Relaxed point defects in NaSbO3 (Pnma)

Each is one defect in a periodic cell, named by the atoms that it adds and removes. Nearby atoms may have rearranged, and its site needn't be the most stable one. Unless it was free, the lattice is the bulk crystal's, which may come from another functional.

One O vacancy (Na16O47Sb16, charge +2), loosely relaxed in r2SCAN:
79
Lattice="0 0 10.7758 -5.4616 -7.6774 5.3879 5.4616 -7.6774 5.3879" pbc="T T T"
O 0.151 -1.908 3.152
O 1.581 -4.19 3.803
O -1.154 -4.22 4.33
Na 0.254 -5.762 5.325
Sb 2.72 -7.676 5.396
Sb 2.722 -3.844 5.396
Na -0.129 -1.845 5.416
O 2.602 -5.758 5.867
O -4.333 -7.877 6.42
O 1.106 -8.039 6.492
O 1.105 -3.481 6.491
O 3.88 -8.019 6.97
O -1.699 -7.905 6.99
O -1.694 -3.6 6.988
O -0.173 -5.76 7.577
Na 2.478 -9.545 7.922
Sb -0.017 -11.519 8.084
Na -2.925 -9.608 8.095
Sb 0.002 -7.663 8.089
Na 2.967 -5.762 8.113
Sb 0.004 -3.856 8.09
Na -2.515 -5.763 8.185
O 0.118 -9.595 8.563
O 0.124 -1.924 8.571
O 1.613 -11.93 9.233
O -3.86 -7.342 9.197
O 1.593 -7.275 9.188
O 1.599 -4.243 9.182
O -1.149 -11.864 9.664
O -1.134 -7.334 9.672
O 4.335 -7.262 9.684
O -1.132 -4.186 9.672
O 2.912 -9.483 10.164
O -2.621 -9.601 10.338
Na 0.141 -13.44 10.719
Sb 2.735 -11.275 10.705
Na 0.186 -5.761 10.723
Na -0.259 -9.62 10.841
Sb -2.724 -7.676 10.789
Sb 2.73 -7.619 10.777
Sb 2.731 -3.904 10.778
Sb -2.725 -3.845 10.788
Na -0.263 -1.902 10.844
O -2.84 -5.759 11.248
O 2.56 -5.76 11.348
O 1.13 -11.318 11.808
O 1.148 -8.087 11.871
O -4.307 -8.015 11.92
O 1.145 -3.434 11.868
O 3.875 -8.078 12.336
O -1.584 -11.182 12.367
O -1.602 -8.034 12.389
O -1.607 -3.492 12.398
O -0.079 -13.439 12.982
O -0.134 -5.762 12.998
Na -2.981 -9.651 13.312
Sb -0.006 -15.338 13.49
Sb -0.005 -11.537 13.491
Na 2.534 -9.59 13.482
Sb 0.009 -7.684 13.456
Sb 5.446 -7.68 13.472
Na -2.502 -5.755 13.499
Sb 0.01 -3.836 13.454
Na 2.947 -5.76 13.584
O 0.149 -9.608 13.93
O 1.609 -11.852 14.572
O -3.845 -7.266 14.622
O 1.577 -7.326 14.588
O 4.311 -7.335 15.049
O -1.122 -11.936 15.076
O -1.158 -7.301 15.106
O -2.548 -9.717 15.555
O 2.838 -9.6 15.726
Na 0.257 -13.44 16.138
Sb -2.728 -7.921 16.096
Na -0.128 -9.678 16.192
O 1.152 -11.186 17.306
O -1.591 -11.123 17.731
O -0.138 -13.439 18.394

One O vacancy (Na16O47Sb16, charge +1, atomic moments summing to 0.7 μB), loosely relaxed in r2SCAN:
79
Lattice="0 0 10.7758 -5.4616 -7.6774 5.3879 5.4616 -7.6774 5.3879" pbc="T T T"
O 0.146 -1.911 3.156
O 1.601 -4.189 3.792
O -1.122 -4.216 4.3
Na 0.255 -5.762 5.328
Sb 2.724 -7.679 5.393
Sb 2.724 -3.84 5.393
Na -0.163 -1.873 5.417
O 2.601 -5.758 5.868
O -4.356 -7.904 6.446
O 1.111 -8.038 6.488
O 1.109 -3.478 6.488
O 3.86 -8.026 6.982
O -1.664 -7.925 7.008
O -1.662 -3.574 7.017
O -0.146 -5.759 7.592
Na 2.484 -9.577 7.968
Na -2.931 -9.597 8.071
Sb 0.004 -7.67 8.091
Sb 5.453 -7.668 8.099
Na 2.961 -5.763 8.119
Sb 0.006 -3.846 8.093
Na -2.508 -5.765 8.16
O 0.117 -9.599 8.559
O 0.129 -1.921 8.577
O 1.59 -11.926 9.204
O -3.858 -7.332 9.19
O 1.606 -7.3 9.187
O 1.611 -4.221 9.179
O -1.147 -11.866 9.666
O -1.125 -7.329 9.685
O 4.336 -7.297 9.692
O -1.121 -4.191 9.685
O 2.882 -9.558 10.231
O -2.614 -9.599 10.319
Na 0.148 -13.435 10.723
Sb 2.738 -11.407 10.734
Na 0.205 -5.761 10.714
Na -0.247 -9.624 10.834
Sb -2.726 -7.677 10.784
Sb 2.731 -7.652 10.778
Sb 2.731 -3.871 10.778
Sb -2.726 -3.845 10.783
Na -0.252 -1.899 10.842
O -2.85 -5.759 11.255
O 2.576 -5.76 11.309
O 1.109 -11.291 11.839
O 1.141 -8.083 11.867
O -4.321 -8.027 11.896
O 1.14 -3.439 11.865
O 3.865 -8.081 12.347
O -1.602 -11.173 12.377
O -1.603 -8.034 12.38
O -1.606 -3.492 12.388
O -0.109 -13.439 12.997
O -0.11 -5.762 12.977
Na -2.973 -9.621 13.357
Sb -0.008 -11.529 13.488
Na 2.526 -9.597 13.462
Sb 0.013 -7.682 13.453
Sb 5.445 -7.679 13.463
Na -2.488 -5.753 13.503
Sb 0.015 -3.838 13.453
Na 2.946 -5.761 13.563
O 0.144 -9.605 13.937
O 1.609 -11.865 14.569
O -3.864 -7.269 14.577
O 1.597 -7.331 14.575
O -1.121 -11.903 15.082
O -1.127 -7.3 15.072
O 4.317 -7.331 15.053
O -2.578 -9.645 15.619
O 2.846 -9.601 15.709
Na 0.251 -13.44 16.121
Sb -2.729 -7.793 16.115
Na -0.164 -9.648 16.199
O 1.142 -11.176 17.284
O -1.599 -11.12 17.738
O -0.164 -13.44 18.369
Sb -0.018 -11.522 18.852

One Sb vacancy (Na16O48Sb15, charge -5), loosely relaxed in r2SCAN:
79
Lattice="0 0 10.7758 -5.4616 -7.6774 5.3879 5.4616 -7.6774 5.3879" pbc="T T T"
O 0.014 -2.069 3.036
O 1.611 -4.312 3.801
O -1.172 -4.32 4.264
Na -0.051 -1.521 5.097
Na 0.21 -5.748 5.399
Sb -2.729 -3.836 5.387
O -2.857 -5.73 5.791
O 2.57 -5.707 5.882
O -4.222 -7.967 6.388
O 0.997 -7.935 6.38
O 1.082 -3.444 6.457
O 3.853 -7.874 6.782
O -1.599 -8.01 6.999
O -1.604 -3.499 7.004
O -0.153 -5.748 7.635
Na -3.262 -6.06 7.926
Na -3.311 -9.233 8.04
Sb -0.001 -7.676 8.08
Na 3.309 -6.122 8.12
Sb -0.012 -3.832 8.092
Sb 0 -0.001 8.08
Na 3.237 -9.308 8.227
O 0.158 -9.604 8.523
O 0.112 -1.919 8.658
O 1.659 -4.203 9.117
O 1.607 -11.85 9.156
O 1.597 -7.342 9.164
O -3.861 -7.485 9.383
O -1.079 -11.911 9.703
O -1.081 -4.174 9.719
O -0.999 -7.418 9.779
O 4.221 -7.379 9.775
O -2.568 -9.646 10.276
O 2.861 -9.621 10.37
Na 0.234 -5.727 10.684
Sb -2.73 -11.515 10.774
Na -0.209 -9.605 10.759
Sb -2.696 -7.679 10.793
Sb 2.733 -7.659 10.819
Sb -2.731 -3.84 10.772
Sb 2.731 -3.838 10.774
Na 0.054 -13.821 11.051
Na -0.262 -1.763 11.182
O -2.804 -5.752 11.304
O 2.495 -5.732 11.329
O 1.097 -3.528 11.796
O 1.173 -11.033 11.896
O 1.109 -8.046 11.878
O -4.28 -8.103 11.977
O -1.61 -11.039 12.358
O -1.598 -8.069 12.399
O -1.657 -3.54 12.368
O 3.8 -8.031 12.469
O -0.148 -5.783 12.945
O -0.021 -13.283 13.116
Na 2.513 -9.661 13.394
Na -3.028 -9.601 13.398
Sb -0.012 -11.476 13.462
Sb 0 -7.677 13.468
Na 3.03 -5.753 13.538
Na -2.514 -5.693 13.541
Sb 0.011 -3.876 13.474
O 0.149 -9.57 13.993
O -3.801 -7.32 14.47
O 1.599 -7.284 14.539
O 1.656 -11.819 14.565
O 4.281 -7.253 14.962
O -1.096 -11.824 15.14
O -1.108 -7.307 15.058
O -2.497 -9.62 15.609
O 2.803 -9.604 15.631
Na 0.261 -13.586 15.765
Sb -2.732 -7.693 16.117
Sb 2.696 -7.676 16.145
Na -0.235 -9.628 16.253
O 1.082 -11.182 17.215
O -1.657 -11.15 17.819
O -0.11 -13.435 18.282
Sb 0.014 -11.521 18.843

One Sb vacancy (Na16O48Sb15, charge -4, atomic moments summing to 0.8 μB), loosely relaxed in r2SCAN:
79
Lattice="0 0 10.7758 -5.4616 -7.6774 5.3879 5.4616 -7.6774 5.3879" pbc="T T T"
O 0.006 -2.047 3.014
O 1.603 -4.278 3.8
O -1.165 -4.29 4.262
Na -0.072 -1.571 5.121
Na 0.199 -5.737 5.393
Sb -2.729 -3.837 5.386
Sb 2.731 -3.838 5.386
O -2.835 -5.733 5.798
O 2.569 -5.716 5.878
O -4.223 -7.959 6.409
O 1.023 -7.945 6.398
O 1.088 -3.445 6.457
O 3.878 -7.847 6.792
O -1.597 -8.019 6.993
O -1.598 -3.486 6.994
O -0.154 -5.75 7.632
Na -3.212 -6.056 7.945
Na -3.275 -9.294 8.032
Sb 0 -7.676 8.08
Na 3.273 -6.063 8.127
Sb -0.013 -3.833 8.091
Sb 0 0 8.081
Na 3.187 -9.317 8.208
O 0.157 -9.602 8.527
O 0.109 -1.917 8.65
O 1.658 -4.2 9.118
O 1.6 -11.864 9.167
O 1.596 -7.334 9.168
O -3.884 -7.514 9.376
O -1.087 -11.907 9.703
O -1.084 -4.171 9.718
O -1.026 -7.407 9.762
O 4.224 -7.387 9.754
O -2.568 -9.638 10.282
O 2.839 -9.618 10.363
Na 0.233 -5.73 10.68
Na -0.198 -9.615 10.766
Sb -2.697 -7.685 10.802
Sb 2.722 -7.662 10.815
Sb -2.731 -3.839 10.772
Sb 2.731 -3.838 10.774
Na 0.077 -13.772 11.028
Na -0.245 -1.77 11.124
O -2.824 -5.76 11.285
O 2.505 -5.735 11.318
O 1.096 -3.524 11.8
O 1.166 -11.063 11.898
O 1.106 -8.048 11.878
O -4.28 -8.099 11.973
O -1.603 -11.072 12.36
O -1.601 -8.073 12.403
O 3.816 -8.033 12.442
O -1.658 -3.538 12.368
O -0.155 -5.783 12.941
O -0.013 -13.303 13.139
Na 2.526 -9.651 13.404
Na -3.023 -9.618 13.405
Sb -0.002 -11.474 13.475
Sb 0 -7.677 13.468
Na -2.527 -5.702 13.531
Na 3.023 -5.735 13.532
Sb 0.002 -3.879 13.46
O 0.156 -9.57 13.996
O -3.817 -7.318 14.496
O 1.601 -7.279 14.534
O 1.658 -11.823 14.565
O 4.281 -7.256 14.966
O -1.094 -11.828 15.136
O -1.105 -7.306 15.058
O -2.505 -9.617 15.619
O 2.822 -9.596 15.65
Na 0.246 -13.579 15.821
Sb -2.722 -7.69 16.122
Sb 2.697 -7.67 16.135
Na -0.232 -9.624 16.257
O 1.085 -11.184 17.217
O -1.657 -11.153 17.817
O -0.109 -13.437 18.289
Sb 0.014 -11.519 18.845

One interstitial O atom (Na16O49Sb16, charge -2), loosely relaxed in r2SCAN:
81
Lattice="0 0 10.7758 -5.4616 -7.6774 5.3879 5.4616 -7.6774 5.3879" pbc="T T T"
Sb -0.027 -3.844 2.746
O 0.344 -1.929 3.087
O 1.627 -4.246 3.796
O -1.097 -4.223 4.34
Sb -2.722 -7.65 5.399
Sb 2.726 -7.677 5.418
Na 0.118 -5.821 5.36
Sb 2.722 -3.87 5.403
Na -0.013 -1.916 5.376
O -2.656 -5.747 5.703
O 2.584 -5.773 5.938
O 1.103 -8.051 6.502
O -4.366 -7.911 6.478
O 1.121 -3.499 6.501
O 3.862 -8.081 6.986
O -1.616 -8.03 7.009
O -1.613 -3.501 7.028
O -0.115 -5.77 7.638
Na 2.407 -9.604 7.895
Na -2.887 -9.6 8.041
Na -2.581 -5.667 7.985
Sb -0.022 -11.521 8.109
Sb -0.017 -7.686 8.11
Sb 5.443 -7.691 8.128
Sb -0.009 -3.843 8.093
Sb -0.008 -0.012 8.094
Na 2.921 -5.823 8.246
O 0.043 -9.601 8.591
O 0.138 -1.927 8.597
O 1.615 -11.769 9.155
O 1.617 -7.431 9.164
O -3.824 -7.296 9.181
O 1.609 -4.189 9.167
O -1.121 -11.89 9.718
O -1.121 -7.312 9.712
O 4.376 -7.314 9.72
O -1.129 -4.191 9.702
O 3.46 -9.604 9.804
O -2.654 -9.608 10.31
Na 0.251 -13.5 10.779
Sb 2.712 -11.248 10.754
Sb 2.72 -7.946 10.755
Sb -2.733 -7.663 10.787
Na 0.228 -5.702 10.792
Sb -2.739 -3.852 10.805
Sb 2.74 -3.883 10.786
Na -0.308 -9.636 10.891
Na -0.187 -1.936 10.883
O 2.854 -5.782 11.083
O -2.879 -5.754 11.321
O 1.794 -9.589 11.445
O 1.09 -11.79 11.875
O -4.329 -8.024 11.892
O 1.132 -7.366 11.907
O 1.094 -3.641 11.868
O -1.622 -11.147 12.378
O -1.604 -8.07 12.357
O 3.87 -8.061 12.402
O -1.599 -3.442 12.374
O -0.301 -13.481 13.109
O -0.327 -5.73 13.115
Sb 0.013 -11.55 13.442
Sb 0.017 -7.656 13.441
Na 2.868 -5.853 13.37
Na -2.935 -9.596 13.471
Na 2.587 -9.617 13.531
Na -2.554 -5.718 13.645
O 0.235 -9.6 13.8
O 1.611 -11.87 14.598
O -3.851 -7.356 14.557
O 1.602 -7.328 14.617
O -1.065 -11.679 15.084
O -1.075 -7.523 15.078
O 4.332 -7.337 15.089
O 2.843 -9.605 15.736
O -2.692 -9.609 15.769
Na 0.112 -13.393 16.144
Na -0.215 -9.599 16.117
O 1.094 -11.161 17.271
O -1.627 -11.186 17.799
O -0.117 -13.441 18.419

One interstitial O atom (Na16O49Sb16, charge -1, atomic moments summing to 0.9 μB), loosely relaxed in r2SCAN:
81
Lattice="0 0 10.7758 -5.4616 -7.6774 5.3879 5.4616 -7.6774 5.3879" pbc="T T T"
Sb -0.02 -3.841 2.734
O 0.238 -1.925 3.167
O 1.617 -4.206 3.804
O -1.114 -4.287 4.317
Sb -2.729 -7.673 5.409
Sb 2.725 -7.685 5.411
Na 0.184 -5.816 5.37
Sb 2.732 -3.863 5.407
Na -0.027 -1.921 5.458
O -2.749 -5.762 5.8
O 2.587 -5.777 5.906
O -4.351 -7.981 6.5
O 1.103 -8.05 6.494
O 1.122 -3.519 6.506
O 3.858 -8.08 6.989
O -1.619 -8.036 7.014
O -1.613 -3.507 7.013
O -0.117 -5.775 7.635
Na 2.41 -9.606 7.923
Sb -0.015 -11.516 8.107
Na -2.933 -9.602 8.055
Sb -0.013 -7.692 8.108
Sb 5.443 -7.69 8.122
Na -2.536 -5.741 8.081
Sb -0.007 -3.851 8.1
Na 2.925 -5.778 8.183
O 0.074 -9.603 8.601
O 0.122 -1.924 8.574
O 1.632 -11.802 9.148
O 1.636 -7.407 9.152
O -3.843 -7.327 9.198
O 1.605 -4.193 9.186
O -1.132 -11.906 9.698
O -1.129 -7.306 9.7
O 4.351 -7.25 9.707
O -1.125 -4.192 9.702
O 3.458 -9.608 9.868
O -2.623 -9.607 10.33
Na 0.239 -13.477 10.781
Sb 2.733 -11.426 10.763
Sb 2.735 -7.781 10.764
Sb -2.727 -7.669 10.796
Na 0.242 -5.729 10.781
Sb 2.733 -3.856 10.795
Sb -2.737 -3.846 10.797
Na -0.242 -9.605 10.916
Na -0.202 -1.926 10.859
O 1.949 -9.603 11.222
O 2.718 -5.764 11.184
O -2.874 -5.752 11.293
O 1.011 -11.621 11.826
O 1.022 -7.578 11.833
O -4.331 -8.014 11.901
O 1.107 -3.552 11.886
O -1.645 -11.179 12.41
O -1.638 -8.036 12.402
O 3.852 -8.029 12.395
O -1.606 -3.45 12.381
O -0.237 -13.484 13.067
O -0.242 -5.727 13.067
Na -2.96 -9.605 13.449
Sb 0.001 -11.557 13.458
Na 2.583 -9.603 13.476
Sb 0.001 -7.65 13.46
Sb 5.456 -7.678 13.488
Na 2.92 -5.792 13.466
Na -2.538 -5.747 13.569
O 0.238 -9.602 13.787
O 1.61 -11.88 14.581
O -3.857 -7.335 14.581
O 1.609 -7.331 14.588
O -1.081 -11.744 15.099
O -1.081 -7.464 15.1
O 4.334 -7.339 15.089
O -2.657 -9.605 15.726
O 2.84 -9.606 15.709
Na 0.181 -13.39 16.145
Na -0.206 -9.605 16.118
O 1.1 -11.161 17.267
O -1.622 -11.172 17.796
O -0.118 -13.437 18.408

One interstitial Na atom (Na17O48Sb16, charge +1), loosely relaxed in r2SCAN:
81
Lattice="0 0 10.7758 -5.4616 -7.6774 5.3879 5.4616 -7.6774 5.3879" pbc="T T T"
O 0.107 -1.918 3.156
O 1.604 -4.195 3.753
O -1.114 -4.169 4.295
Na 0.197 -5.751 5.333
Sb -2.746 -3.884 5.337
Sb 2.687 -7.661 5.409
Sb 2.722 -3.837 5.35
Na -0.262 -1.92 5.417
O 2.586 -5.752 5.83
O -2.851 -5.773 5.852
O 1.097 -3.507 6.421
O -4.354 -8.027 6.46
O 1.051 -7.961 6.451
O -1.637 -8.04 6.986
O 3.828 -8.002 6.991
O -1.64 -3.465 6.987
O -0.179 -5.758 7.595
Na -2.98 -9.598 8.009
Na 2.51 -9.595 8.042
Sb 0.043 -3.872 8.04
Sb -0.026 -7.682 8.068
Sb 5.455 -7.683 8.066
Na 2.951 -5.76 8.097
Na -2.533 -5.744 8.114
O 0.128 -9.596 8.547
O 0.227 -1.918 8.498
O 1.615 -11.871 9.115
O -3.859 -7.323 9.149
O 1.614 -7.324 9.122
O 1.611 -4.22 9.161
O -1.131 -11.903 9.664
O -1.132 -7.292 9.663
O 4.346 -7.35 9.682
O -1.134 -4.022 9.666
O -2.591 -9.6 10.265
O 2.764 -9.599 10.36
Na 0.192 -13.484 10.717
Sb -2.739 -7.681 10.738
Sb 2.717 -7.633 10.727
Na 0.192 -5.712 10.717
Na -0.258 -9.597 10.788
Na -0.2 -1.92 10.851
O -2.877 -5.762 11.218
O 2.612 -5.741 11.24
O 1.037 -11.276 11.777
O -4.362 -8.012 11.81
O 1.041 -7.92 11.779
O 1.105 -3.492 11.845
O -1.653 -11.197 12.366
O 3.822 -8.054 12.37
O -1.651 -8.002 12.358
O -1.638 -3.516 12.389
Na 2.03 -9.6 12.713
O -0.152 -13.454 12.987
O -0.153 -5.745 12.986
Sb -0.038 -11.547 13.447
Na -2.918 -9.599 13.402
Sb -5.417 -7.646 13.428
Sb -0.039 -7.65 13.446
Na -2.512 -5.759 13.483
Na 2.93 -5.775 13.502
Sb -0.007 -3.834 13.453
O 0.092 -9.596 13.838
Na 3.569 -9.597 14.025
O 1.63 -11.79 14.5
O 1.627 -7.402 14.507
O -3.853 -7.295 14.556
O -1.123 -11.864 15.063
O 4.325 -7.497 15.051
O -1.124 -7.332 15.062
O -2.603 -9.599 15.657
O 2.696 -9.599 15.886
Na 0.197 -13.444 16.108
Na -0.176 -9.597 16.144
Sb -2.733 -11.506 16.156
Sb 2.687 -11.533 16.186
Sb -2.733 -7.689 16.156
O 1.048 -11.233 17.225
O -1.64 -11.158 17.768
O -0.177 -13.442 18.371
Sb -0.027 -11.514 18.844

One interstitial Sb atom (Na16O48Sb17, charge +5), loosely relaxed in r2SCAN:
81
Lattice="0 0 10.7758 -5.4616 -7.6774 5.3879 5.4616 -7.6774 5.3879" pbc="T T T"
O 0.199 -1.918 3.104
O 1.625 -4.247 3.73
O -1.06 -4.202 4.238
Na 0.229 -5.714 5.345
Sb -2.671 -3.832 5.25
Na -0.124 -1.919 5.333
Sb 2.826 -7.595 5.35
O -2.813 -5.683 5.83
O 2.579 -5.734 5.793
O -4.322 -7.98 6.398
O 1.162 -8.03 6.388
O 1.099 -3.486 6.428
O 3.887 -8.085 6.913
O -1.659 -7.862 7.036
O -1.682 -3.283 7.073
O -0.109 -5.701 7.573
Na -2.946 -9.596 7.998
Na 2.481 -9.596 7.959
Sb -5.407 -7.701 8.016
Na 2.931 -5.805 8.032
Sb 0.014 -7.612 8.075
Na -2.475 -5.752 8.08
Sb 0.097 -3.809 8.088
O 0.091 -9.595 8.398
O 0.219 -1.918 8.604
O 1.635 -11.866 9.11
O -3.841 -7.267 9.127
O 1.63 -7.335 9.121
O 1.723 -4.205 9.115
O 4.398 -7.316 9.623
O -1.064 -4.224 9.638
O -1.044 -11.833 9.72
O -1.051 -7.359 9.717
O -2.632 -9.598 10.234
O 2.947 -9.599 10.2
Na 0.287 -13.48 10.647
Sb 2.792 -7.685 10.639
Na 0.287 -5.716 10.646
Sb -2.735 -11.498 10.706
Na -0.252 -9.595 10.697
Sb -2.736 -7.695 10.707
Sb -2.636 -3.919 10.739
Na -0.147 -1.919 10.827
O -2.887 -5.778 11.181
O 2.65 -5.828 11.213
O -4.36 -8.033 11.818
O 1.138 -3.534 11.785
O 1.307 -10.956 11.916
O 1.309 -8.236 11.92
O -1.609 -11.144 12.332
O -1.61 -8.05 12.327
O -1.581 -3.44 12.314
O 3.777 -8.236 12.456
O -0.123 -13.457 12.884
O -0.112 -5.742 12.884
Sb 2.393 -9.598 13.238
Sb -0.068 -11.61 13.388
Na -2.899 -9.596 13.44
Sb -0.068 -7.587 13.387
Na -2.522 -5.715 13.42
Sb 0.055 -3.816 13.404
Sb -5.363 -7.707 13.476
Na 2.985 -5.766 13.463
O 0.305 -9.596 13.669
O 1.731 -11.579 14.351
O 1.729 -7.618 14.361
O -3.74 -7.307 14.509
O 4.395 -7.291 15.021
O -0.983 -11.775 15.103
O -0.984 -7.418 15.1
O 2.94 -9.6 15.312
O -2.509 -9.598 15.737
Na 0.73 -9.587 15.661
Na 0.228 -13.481 16.117
Sb -2.699 -11.555 16.129
Sb -2.699 -7.638 16.13
Na -0.723 -9.598 17.031
O 1.159 -11.158 17.159
O -1.661 -11.332 17.818
O -0.111 -13.496 18.344
Sb 0.014 -11.582 18.85

One interstitial Sb atom (Na16O48Sb17, charge +3), loosely relaxed in r2SCAN:
81
Lattice="0 0 10.7758 -5.4616 -7.6774 5.3879 5.4616 -7.6774 5.3879" pbc="T T T"
O 0.186 -1.918 3.122
O 1.656 -4.223 3.723
O -1.052 -4.224 4.235
Sb -2.672 -3.871 5.244
Na 0.256 -5.755 5.317
Sb 2.814 -7.628 5.389
Na -0.143 -1.918 5.358
O -2.854 -5.732 5.797
O 2.6 -5.746 5.803
O -4.34 -8.009 6.4
O 1.123 -8.032 6.418
O 1.145 -3.48 6.418
O -1.567 -3.47 6.907
O 3.881 -8.008 6.979
O -1.669 -7.893 7.03
O -0.094 -5.731 7.56
Na -2.954 -9.597 8.007
Na 2.514 -9.596 7.975
Sb -5.401 -7.687 8.03
Sb 0.083 -3.838 8.037
Sb 0.012 -7.628 8.068
Na 2.969 -5.764 8.05
Na -2.501 -5.717 8.066
O 0.086 -9.595 8.428
O 0.093 -1.919 8.506
O 1.655 -11.861 9.083
O -3.81 -7.292 9.119
O 1.645 -7.329 9.099
O 1.688 -4.167 9.105
O 4.406 -7.294 9.618
O -1.095 -4.189 9.608
O -1.036 -11.861 9.706
O -1.041 -7.332 9.704
O -2.57 -9.599 10.238
O 2.914 -9.6 10.261
Sb 2.791 -7.646 10.635
Na 0.254 -13.498 10.662
Sb -2.708 -11.506 10.708
Na -0.2 -9.594 10.744
Sb -2.709 -7.687 10.709
Na 0.258 -5.701 10.661
Sb 2.745 -3.862 10.736
Sb -2.646 -3.888 10.779
Na -0.175 -1.92 10.78
O -2.866 -5.766 11.191
O 2.613 -5.78 11.184
O -4.313 -8.039 11.81
O 1.121 -3.508 11.787
O 1.273 -11.071 11.882
O 1.28 -8.122 11.889
O -1.612 -11.199 12.334
O -1.61 -7.998 12.326
O 3.9 -8.049 12.282
O -1.582 -3.507 12.375
O -0.07 -13.442 12.916
O -0.071 -5.755 12.913
Sb 2.525 -9.603 13.199
Sb -0.034 -11.572 13.396
Na -2.883 -9.597 13.409
Sb -5.381 -7.679 13.424
Sb -0.034 -7.622 13.396
Na -2.492 -5.761 13.439
Sb 0.061 -3.83 13.419
Na 2.961 -5.801 13.453
O 0.135 -9.594 13.659
O 1.67 -11.654 14.475
O 1.66 -7.53 14.489
O -3.78 -7.348 14.501
O 4.361 -7.33 14.992
O -1.034 -11.801 15.08
O -1.041 -7.39 15.077
Na 0.799 -9.592 15.595
O -2.539 -9.598 15.716
O 2.963 -9.601 15.712
Na 0.254 -13.443 16.093
Sb -2.718 -7.653 16.125
Na -0.701 -9.597 16.963
O 1.118 -11.162 17.188
O -1.669 -11.301 17.812
O -0.092 -13.466 18.337
Sb 0.014 -11.566 18.844

One interstitial Sb atom (Na16O48Sb17, charge +4, atomic moments summing to 0.9 μB), loosely relaxed in r2SCAN:
81
Lattice="0 0 10.7758 -5.4616 -7.6774 5.3879 5.4616 -7.6774 5.3879" pbc="T T T"
O 0.199 -1.918 3.117
O 1.638 -4.241 3.728
O -1.057 -4.213 4.232
Sb -2.667 -3.851 5.246
Na 0.237 -5.727 5.333
Sb 2.822 -7.614 5.376
Na -0.135 -1.919 5.352
O -2.828 -5.709 5.813
O 2.59 -5.741 5.797
O -4.331 -7.996 6.398
O 1.142 -8.03 6.407
O 1.125 -3.487 6.42
O 3.886 -8.056 6.949
O -1.666 -7.876 7.035
O -1.61 -3.385 6.974
O -0.102 -5.717 7.567
Na -2.949 -9.596 8.003
Na 2.49 -9.597 7.972
Sb -5.402 -7.697 8.023
Na 2.949 -5.786 8.039
Sb 0.014 -7.619 8.071
Na -2.481 -5.738 8.077
Sb 0.09 -3.825 8.06
O 0.085 -9.595 8.413
O 0.166 -1.918 8.554
O 1.643 -11.866 9.1
O -3.827 -7.273 9.124
O 1.637 -7.328 9.112
O 1.707 -4.188 9.11
O 4.403 -7.305 9.617
O -1.081 -4.203 9.621
O -1.04 -11.848 9.715
O -1.045 -7.345 9.712
O -2.599 -9.598 10.233
O 2.924 -9.599 10.225
Na 0.276 -13.491 10.647
Sb 2.796 -7.667 10.636
Na 0.278 -5.705 10.646
Sb -2.722 -11.501 10.705
Na -0.219 -9.595 10.72
Sb -2.722 -7.692 10.706
Sb 2.755 -3.871 10.739
Sb -2.64 -3.901 10.764
Na -0.164 -1.92 10.802
O -2.876 -5.771 11.184
O 2.637 -5.804 11.198
O -4.335 -8.03 11.81
O 1.13 -3.52 11.785
O 1.289 -11.019 11.899
O 1.294 -8.174 11.906
O -1.612 -11.164 12.333
O -1.611 -8.031 12.326
O -1.579 -3.463 12.345
O 3.852 -8.133 12.354
O -0.102 -13.453 12.895
O -0.097 -5.744 12.893
Sb 2.424 -9.6 13.219
Sb -0.056 -11.599 13.389
Na -2.902 -9.596 13.428
Sb -5.372 -7.693 13.448
Sb -0.057 -7.596 13.389
Na -2.511 -5.731 13.426
Sb 0.059 -3.819 13.411
Na 2.974 -5.783 13.462
O 0.237 -9.595 13.655
O 1.706 -11.604 14.407
O 1.701 -7.589 14.42
O -3.757 -7.326 14.504
O 4.378 -7.315 15.007
O -1.002 -11.782 15.094
O -1.006 -7.411 15.092
O 2.941 -9.601 15.538
Na 0.746 -9.587 15.638
O -2.523 -9.598 15.728
Na 0.237 -13.468 16.108
Sb -2.708 -7.645 16.128
Na -0.718 -9.598 17.01
O 1.137 -11.161 17.179
O -1.669 -11.319 17.819
O -0.103 -13.481 18.341
Sb 0.013 -11.576 18.848
